Relaxed crystal structures

HfZrRu2H6 (Amm2), relaxed in r2SCAN:
{"group": "Amm2", "cell": {"a": 4.487, "b": 3.654, "c": 10.637}, "sites": [["Hf", "2a", 0, 0, 0], ["Zr", "2b", 0.5, 0, 0.2532], ["Ru", "2a", 0, 0, 0.7107], ["Ru", "2b", 0.5, 0, 0.5411], ["H", "2a", 0, 0, 0.2094], ["H", "2b", 0.5, 0, 0.0397], ["H", "4c", 0.2287, 0, 0.4321], ["H", "4c", 0.2652, 0, 0.8222]]}

LiZrRuH6 (F-43m), relaxed in r2SCAN:
{"group": "F-43m", "cell": {"a": 6.585}, "sites": [["Ru", "4a", 0, 0, 0], ["Zr", "4c", 0.25, 0.25, 0.25], ["Li", "4d", 0.75, 0.75, 0.75], ["H", "24f", 0.2587, 0, 0]]}

ZrTi3H4 (Cmmm), relaxed in r2SCAN:
{"group": "Cmmm", "cell": {"a": 6.096, "b": 6.019, "c": 4.675}, "sites": [["Zr", "2a", 0, 0, 0], ["Ti", "2b", 0.5, 0, 0], ["Ti", "4f", 0.25, 0.25, 0.5], ["H", "8o", 0.264, 0, 0.2603]]}

ZrTi2H3 (R-3m), relaxed in r2SCAN:
{"group": "R-3m", "cell": {"a": 5.726, "c": 13.985}, "sites": [["Zr", "6c", 0, 0, 0.127], ["Ti", "3b", 0, 0, 0.5], ["Ti", "9e", 0.5, 0, 0], ["H", "18h", 0.1916, 0.8084, 0.0771]]}

ZrTi3H4 (Pmmm), relaxed in r2SCAN:
{"group": "Pmmm", "cell": {"a": 3.045, "b": 3.011, "c": 9.331}, "sites": [["Zr", "1a", 0, 0, 0], ["Ti", "2t", 0.5, 0.5, 0.2618], ["Ti", "1c", 0, 0, 0.5], ["H", "2s", 0.5, 0, 0.1428], ["H", "2s", 0.5, 0, 0.3816]]}

Hf3ZrH4 (Cmmm), relaxed in r2SCAN:
{"group": "Cmmm", "cell": {"a": 6.414, "b": 6.44, "c": 4.864}, "sites": [["Zr", "2a", 0, 0, 0], ["Hf", "2b", 0.5, 0, 0], ["Hf", "4f", 0.25, 0.25, 0.5], ["H", "8o", 0.2521, 0, 0.2538]]}

HfH (P4/nmm), relaxed in r2SCAN:
{"group": "P4/nmm", "origin": 1, "cell": {"a": 3.204, "c": 4.857}, "sites": [["Hf", "2c", 0, 0.5, 0.2765], ["H", "2a", 0, 0, 0]]}

ZrTi3H4 (Fmmm), relaxed in r2SCAN:
{"group": "Fmmm", "cell": {"a": 6.089, "b": 6.011, "c": 9.371}, "sites": [["Zr", "4a", 0, 0, 0], ["Ti", "4b", 0, 0, 0.5], ["Ti", "8f", 0.25, 0.25, 0.25], ["H", "16n", 0.2629, 0, 0.1301]]}

ZrTa3H4 (P2/m), relaxed in r2SCAN:
{"group": "P2/m", "cell": {"a": 4.826, "b": 4.942, "c": 3.598, "beta": 90.05}, "sites": [["Zr", "1a", 0, 0, 0], ["Ta", "1g", 0.5, 0, 0.5], ["Ta", "1e", 0.5, 0.5, 0], ["Ta", "1f", 0, 0.5, 0.5], ["H", "4o", 0.258, 0.2586, 0.2646]]}

Hf2ZrTiH4 (Cmmm), relaxed in r2SCAN:
{"group": "Cmmm", "cell": {"a": 6.266, "b": 6.378, "c": 4.792}, "sites": [["Zr", "2a", 0, 0, 0], ["Ti", "2b", 0.5, 0, 0], ["Hf", "4f", 0.25, 0.25, 0.5], ["H", "8o", 0.2627, 0, 0.2478]]}
